Relaxed surfaces of Mg2Ag5Sn (Pbam)

Miller indices refer to the conventional cell with roughly a = 6.1 Å, b = 11.7 Å, c = 4.2 Å. A slab's termination, or an adsorbate's site, needn't be the most stable one. Unless it was free, the lattice is the bulk crystal's, which may come from another functional.

A (201) slab (50 Ag, 20 Mg and 10 Sn atoms), relaxed in r2SCAN:
80
Lattice="10.3251 0 0 0 11.7741 0 0 0 24.2354" pbc="T T F"
Sn 3.511 0.047 7.086
Mg 0.838 1.529 7.139
Mg 6 4.358 7.139
Sn 8.674 5.84 7.086
Ag 8.595 2.911 7.25
Ag 3.432 2.976 7.25
Ag 6.051 1.471 7.306
Ag 0.888 4.416 7.306
Ag 3.45 5.892 7.326
Mg 0.945 7.386 7.295
Mg 6.108 10.275 7.295
Ag 8.612 11.769 7.326
Ag 6.085 7.388 7.353
Ag 3.508 8.825 7.359
Ag 8.671 8.836 7.359
Ag 0.923 10.273 7.353
Mg 7.674 1.533 9.598
Mg 2.512 4.354 9.598
Sn 0.012 0.027 9.718
Ag 2.592 1.456 9.691
Ag 5.117 2.942 9.657
Ag 10.279 2.946 9.657
Ag 7.755 4.431 9.691
Sn 5.174 5.86 9.718
Ag 10.261 5.902 9.692
Ag 2.525 7.386 9.716
Mg 7.799 7.401 9.735
Mg 2.636 10.261 9.735
Ag 7.687 10.275 9.716
Ag 5.099 11.759 9.692
Ag 5.165 8.807 9.766
Ag 0.003 8.854 9.766
Mg 4.169 1.525 12.045
Mg 9.332 4.362 12.045
Ag 1.635 0 12.118
Sn 6.798 0 12.118
Ag 9.384 1.508 12.122
Ag 1.612 2.933 12.054
Ag 6.774 2.954 12.054
Ag 4.222 4.379 12.122
Sn 1.635 5.887 12.118
Ag 6.798 5.887 12.118
Ag 9.374 7.395 12.113
Ag 4.211 10.266 12.113
Mg 4.264 7.412 12.191
Ag 1.659 8.841 12.181
Ag 6.822 8.82 12.181
Mg 9.427 10.249 12.191
Ag 8.497 0.015 14.543
Mg 0.634 1.513 14.5
Ag 5.909 1.499 14.519
Ag 3.268 2.92 14.47
Ag 8.43 2.967 14.47
Ag 0.746 4.388 14.519
Mg 5.797 4.374 14.5
Ag 3.334 5.872 14.543
Sn 8.422 5.914 14.517
Ag 5.841 7.343 14.545
Ag 0.678 10.318 14.545
Sn 3.259 11.747 14.517
Mg 0.759 7.42 14.637
Ag 3.316 8.829 14.579
Ag 8.479 8.833 14.579
Mg 5.921 10.241 14.637
Ag 4.983 0.005 16.91
Ag 2.348 1.501 16.883
Mg 7.488 1.499 16.94
Ag 4.925 2.938 16.876
Ag 10.088 2.949 16.876
Mg 2.326 4.388 16.94
Ag 7.511 4.386 16.883
Ag 10.146 5.882 16.91
Ag 2.382 7.358 16.929
Ag 7.545 10.303 16.929
Ag 10.164 8.798 16.986
Ag 5.001 8.863 16.986
Sn 4.922 5.934 17.149
Mg 7.595 7.416 17.096
Mg 2.433 10.245 17.096
Sn 10.085 11.727 17.149
